Relaxed structures: Pm-3m ZrRu(100) on P63mc AlN(11-20)

5 cells of ZrRu(100) on 2 of AlN(11-20), with [02-1] along [1-101]; the film is strained by +4.4% and −3.4% in the plane and −0.3% along its normal. The learned potential PET-MAD placed the film on the substrate, for up to three pairs of terminations. DFT then relaxed up to 6 Å on each side of the interface, with the rest of the substrate held and the rest of the film rigid, and the same atoms of each slab alone.

The interface (48 Al, 48 N, 20 Ru and 20 Zr atoms), relaxed in r2SCAN+rVV10:
136
Lattice="4.9718 5.3721 0 -4.9718 5.3721 0 0 0 43.2" pbc="T T F"
N 0.623 4.478 6.508
N -1.865 6.269 6.506
N 3.107 6.269 6.506
N 0.623 9.85 6.508
Al -0.102 0.734 6.678
Al -2.587 4.64 6.675
Al 2.385 4.64 6.675
Al -0.103 6.106 6.678
N 0.591 1.79 8.027
N -1.895 3.582 8.025
Al 0.001 3.568 7.989
N 3.077 3.582 8.025
Al -2.484 7.176 7.99
N 0.591 7.162 8.027
Al 2.488 7.176 7.99
Al 0.001 8.94 7.989
Al -0.009 0.891 9.602
Al -2.494 4.482 9.601
N 0.577 4.468 9.582
Al 2.478 4.482 9.601
N -1.909 6.277 9.583
Al -0.009 6.263 9.602
N 3.063 6.277 9.583
N 0.577 9.84 9.582
N 0.582 1.79 11.135
N -1.904 3.582 11.134
Al -0.009 3.579 11.137
N 3.068 3.582 11.134
Al -2.494 7.166 11.137
N 0.582 7.162 11.135
Al 2.477 7.166 11.137
Al -0.009 8.951 11.137
Al -0.008 0.895 12.683
Al -2.494 4.477 12.683
N 0.58 4.477 12.683
Al 2.478 4.477 12.683
N -1.906 6.267 12.683
Al -0.008 6.267 12.683
N 3.066 6.267 12.683
N 0.58 9.849 12.683
N 0.58 1.791 14.234
N -1.906 3.581 14.234
Al -0.008 3.581 14.234
N 3.066 3.581 14.234
Al -2.494 7.163 14.234
N 0.58 7.163 14.234
Al 2.478 7.163 14.234
Al -0.008 8.954 14.234
Al -0.008 0.895 15.785
Al -2.494 4.477 15.785
N 0.58 4.477 15.785
Al 2.478 4.477 15.785
N -1.906 6.267 15.785
Al -0.008 6.267 15.785
N 3.066 6.267 15.785
N 0.58 9.849 15.785
N 0.58 1.791 17.336
N -1.906 3.581 17.336
Al -0.008 3.581 17.336
N 3.066 3.581 17.336
Al -2.494 7.163 17.336
N 0.58 7.163 17.336
Al 2.478 7.163 17.336
Al -0.008 8.954 17.336
Al -0.008 0.89 18.896
Al -2.492 4.468 18.9
N 0.582 4.47 18.886
Al 2.482 4.472 18.898
N -1.902 6.259 18.869
Al -0.004 6.264 18.881
N 3.069 6.261 18.887
N 0.583 9.845 18.889
Al -0.007 3.563 20.427
Al 2.492 7.15 20.445
Al -2.506 7.151 20.402
N 0.597 7.168 20.419
Al 0 8.953 20.442
N 0.575 1.774 20.459
N -1.901 3.565 20.462
N 3.07 3.572 20.462
N 0.607 4.504 21.941
N -1.873 6.199 21.884
Al 0.006 6.266 21.949
Al -2.492 4.425 22.049
Al 2.493 4.477 22.034
N 3.075 6.265 22.011
N 0.582 9.835 22.007
Al 0.003 0.9 22.081
Al -2.418 7.093 23.369
N 0.672 1.872 23.549
Al 0.07 3.625 23.452
N 0.528 7.133 23.51
Al -0.079 8.914 23.54
N 3.007 3.573 23.632
Al 2.421 7.133 23.574
N -1.885 3.576 23.664
Zr -3.288 4.642 25.511
Zr 3.407 4.975 25.539
Zr 0.125 6.459 25.591
Zr -1.022 2.742 25.741
Zr 1.98 2.389 25.778
Ru 0.202 0.906 27.315
Ru 1.161 4.338 27.303
Ru 2.1 7.432 27.321
Ru -0.816 8.42 27.284
Ru -1.739 5.289 27.356
Zr -0.8 3.101 28.929
Zr -3.778 4.19 28.874
Zr 3.175 5.26 28.89
Zr 0.189 6.347 28.943
Zr -2.791 7.427 28.951
Ru 0.19 0.967 30.519
Ru 1.178 4.201 30.514
Ru -1.806 5.265 30.53
Ru 2.182 7.406 30.52
Ru -0.797 8.495 30.521
Zr -0.808 3.12 32.174
Zr -3.791 4.195 32.174
Zr 3.169 5.269 32.174
Zr 0.186 6.344 32.174
Zr -2.797 7.418 32.174
Ru 0.187 0.968 33.727
Ru 1.182 4.191 33.727
Ru -1.801 5.266 33.727
Ru 2.176 7.414 33.727
Ru -0.807 8.489 33.727
Zr -0.807 3.113 35.455
Zr -3.79 4.187 35.455
Zr 3.17 5.262 35.455
Zr 0.187 6.336 35.455
Zr -2.796 7.411 35.455
Ru 0.187 0.962 36.701
Ru 1.182 4.186 36.701
Ru -1.801 5.26 36.701
Ru 2.176 7.409 36.701
Ru -0.807 8.483 36.701

The strained slab of Pm-3m ZrRu(100) alone (20 Ru and 20 Zr atoms), relaxed in r2SCAN+rVV10:
40
Lattice="4.9718 5.3721 0 -4.9718 5.3721 0 0 0 24" pbc="T T F"
Zr -0.739 3.048 6.55
Zr -3.722 4.122 6.549
Zr 3.24 5.196 6.55
Zr 0.258 6.271 6.55
Zr -2.726 7.345 6.55
Ru 0.258 0.897 8.015
Ru 1.251 4.118 8.014
Ru -1.731 5.194 8.015
Ru 2.246 7.343 8.015
Ru -0.737 8.416 8.015
Zr -0.735 3.043 9.729
Zr -3.718 4.117 9.729
Zr 3.242 5.192 9.729
Zr 0.259 6.266 9.729
Zr -2.724 7.341 9.729
Ru 0.258 0.895 11.295
Ru 1.253 4.119 11.295
Ru -1.731 5.193 11.295
Ru 2.247 7.342 11.295
Ru -0.736 8.417 11.295
Zr -0.737 3.046 12.97
Zr -3.72 4.12 12.97
Zr 3.241 5.195 12.97
Zr 0.258 6.269 12.97
Zr -2.725 7.343 12.97
Ru 0.258 0.893 14.523
Ru 1.253 4.117 14.523
Ru -1.73 5.191 14.523
Ru 2.247 7.34 14.523
Ru -0.736 8.414 14.523
Zr -0.736 3.038 16.251
Zr -3.719 4.113 16.251
Zr 3.242 5.187 16.251
Zr 0.259 6.262 16.251
Zr -2.724 7.336 16.251
Ru 0.259 0.888 17.497
Ru 1.253 4.111 17.497
Ru -1.73 5.185 17.497
Ru 2.247 7.334 17.497
Ru -0.736 8.409 17.497

The interface (48 Al, 48 N, 20 Ru and 20 Zr atoms), relaxed in r2SCAN+rVV10:
136
Lattice="4.9718 5.3721 0 -4.9718 5.3721 0 0 0 43.2" pbc="T T F"
N 0.623 4.478 6.614
N -1.865 6.269 6.613
N 3.107 6.269 6.613
N 0.623 9.85 6.614
Al -0.102 0.734 6.784
Al -2.587 4.64 6.781
Al 2.385 4.64 6.781
Al -0.103 6.106 6.784
N 0.591 1.79 8.133
N -1.895 3.582 8.131
Al 0.001 3.568 8.095
N 3.077 3.582 8.131
Al -2.484 7.176 8.096
N 0.591 7.162 8.133
Al 2.488 7.176 8.096
Al 0.001 8.94 8.095
Al -0.009 0.891 9.708
Al -2.494 4.482 9.707
N 0.577 4.468 9.688
Al 2.478 4.482 9.707
N -1.909 6.277 9.689
Al -0.009 6.263 9.708
N 3.063 6.277 9.689
N 0.577 9.84 9.688
N 0.582 1.79 11.241
N -1.904 3.582 11.24
Al -0.009 3.579 11.243
N 3.068 3.582 11.24
Al -2.494 7.166 11.243
N 0.582 7.162 11.241
Al 2.477 7.166 11.243
Al -0.009 8.951 11.243
Al -0.008 0.895 12.79
Al -2.494 4.477 12.79
N 0.58 4.477 12.79
Al 2.478 4.477 12.79
N -1.906 6.267 12.79
Al -0.008 6.267 12.79
N 3.066 6.267 12.79
N 0.58 9.849 12.79
N 0.58 1.791 14.34
N -1.906 3.581 14.34
Al -0.008 3.581 14.34
N 3.066 3.581 14.34
Al -2.494 7.163 14.34
N 0.58 7.163 14.34
Al 2.478 7.163 14.34
Al -0.008 8.954 14.34
Al -0.008 0.895 15.891
Al -2.494 4.477 15.891
N 0.58 4.477 15.891
Al 2.478 4.477 15.891
N -1.906 6.267 15.891
Al -0.008 6.267 15.891
N 3.066 6.267 15.891
N 0.58 9.849 15.891
N 0.58 1.791 17.442
N -1.906 3.581 17.442
Al -0.008 3.581 17.442
N 3.066 3.581 17.442
Al -2.494 7.163 17.442
N 0.58 7.163 17.442
Al 2.478 7.163 17.442
Al -0.008 8.954 17.442
Al -0.001 0.899 19.005
Al -2.491 4.485 18.992
N 0.588 4.479 18.991
Al 2.486 4.483 18.989
N -1.903 6.277 18.998
Al -0.003 6.27 18.991
N 3.074 6.275 18.999
N 0.586 9.853 18.991
N -1.896 3.603 20.54
Al -0.005 3.583 20.536
N 3.081 3.593 20.539
N 0.598 7.165 20.532
Al 2.495 7.188 20.547
Al 0.007 8.957 20.544
N 0.588 1.795 20.569
Al -2.487 7.175 20.553
Al 0.02 0.899 22.15
Al -2.474 4.489 22.114
N 0.608 4.482 22.085
Al 2.489 4.531 22.067
N -1.867 6.267 22.094
Al 0.006 6.262 22.077
N 3.09 6.306 22.11
N 0.613 9.87 22.085
N -1.802 3.51 23.546
Al 0.05 3.502 23.569
N 3.081 3.676 23.584
Al -2.331 7.204 23.638
N 0.536 7.231 23.554
Al -0.027 9.001 23.627
N 0.753 1.719 23.683
Al 2.409 7.181 23.668
Ru 2.683 5.077 25.155
Ru -4.433 5.344 25.421
Ru -0.222 6.91 25.504
Ru 1.255 2.59 25.628
Ru -1.618 3.823 25.592
Zr 0.563 4.851 26.892
Zr -2.426 5.927 26.922
Zr 1.496 8.127 26.914
Zr -1.418 9.038 26.873
Zr -0.624 1.619 26.956
Ru 1.5 2.709 28.64
Ru -4.47 4.846 28.602
Ru 2.488 5.926 28.632
Ru -0.472 6.972 28.631
Ru -1.479 3.808 28.657
Zr -0.48 1.637 30.189
Zr 0.522 4.853 30.179
Zr -2.469 5.936 30.182
Zr 1.513 8.084 30.181
Zr -1.469 9.144 30.167
Ru 1.515 2.708 31.832
Ru -1.468 3.783 31.832
Ru -4.451 4.857 31.832
Ru 2.509 5.932 31.832
Ru -0.474 7.006 31.832
Zr -0.471 1.638 33.439
Zr 0.524 4.862 33.439
Zr -2.459 5.936 33.439
Zr 1.518 8.085 33.439
Zr -1.465 9.159 33.439
Ru 1.516 2.707 35.126
Ru -1.467 3.782 35.126
Ru -4.45 4.856 35.126
Ru 2.51 5.93 35.126
Ru -0.473 7.005 35.126
Zr -0.47 1.642 36.652
Zr 3.507 3.791 36.652
Zr 0.524 4.865 36.652
Zr -2.459 5.94 36.652
Zr 1.519 8.088 36.652

The strained slab of Pm-3m ZrRu(100) alone (20 Ru and 20 Zr atoms), relaxed in r2SCAN+rVV10:
40
Lattice="4.9718 5.3721 0 -4.9718 5.3721 0 0 0 25.6" pbc="T T F"
Ru 1.627 2.793 7.328
Ru -1.355 3.868 7.331
Ru -4.341 4.944 7.328
Ru 2.621 6.018 7.33
Ru -0.361 7.09 7.33
Zr -0.363 1.719 8.586
Zr 0.632 4.943 8.587
Zr -2.35 6.02 8.585
Zr 1.627 8.169 8.585
Zr -1.356 9.241 8.584
Ru 1.625 2.796 10.329
Ru -1.357 3.871 10.329
Ru -4.34 4.945 10.329
Ru 2.62 6.02 10.329
Ru -0.363 7.094 10.328
Zr -0.364 1.725 11.849
Zr 0.63 4.949 11.849
Zr -2.353 6.023 11.848
Zr 1.625 8.173 11.848
Zr -1.358 9.246 11.848
Ru 1.624 2.8 13.508
Ru -1.359 3.874 13.508
Ru -4.342 4.949 13.508
Ru 2.618 6.023 13.508
Ru -0.365 7.098 13.508
Zr -0.361 1.73 15.115
Zr 0.633 4.953 15.115
Zr -2.35 6.028 15.115
Zr 1.627 8.176 15.115
Zr -1.356 9.251 15.115
Ru 1.625 2.799 16.803
Ru -1.358 3.873 16.803
Ru -4.341 4.948 16.803
Ru 2.62 6.022 16.803
Ru -0.363 7.096 16.803
Zr -0.361 1.733 18.328
Zr 0.633 4.957 18.328
Zr -2.349 6.031 18.328
Zr 1.628 8.18 18.328
Zr -1.355 9.254 18.328
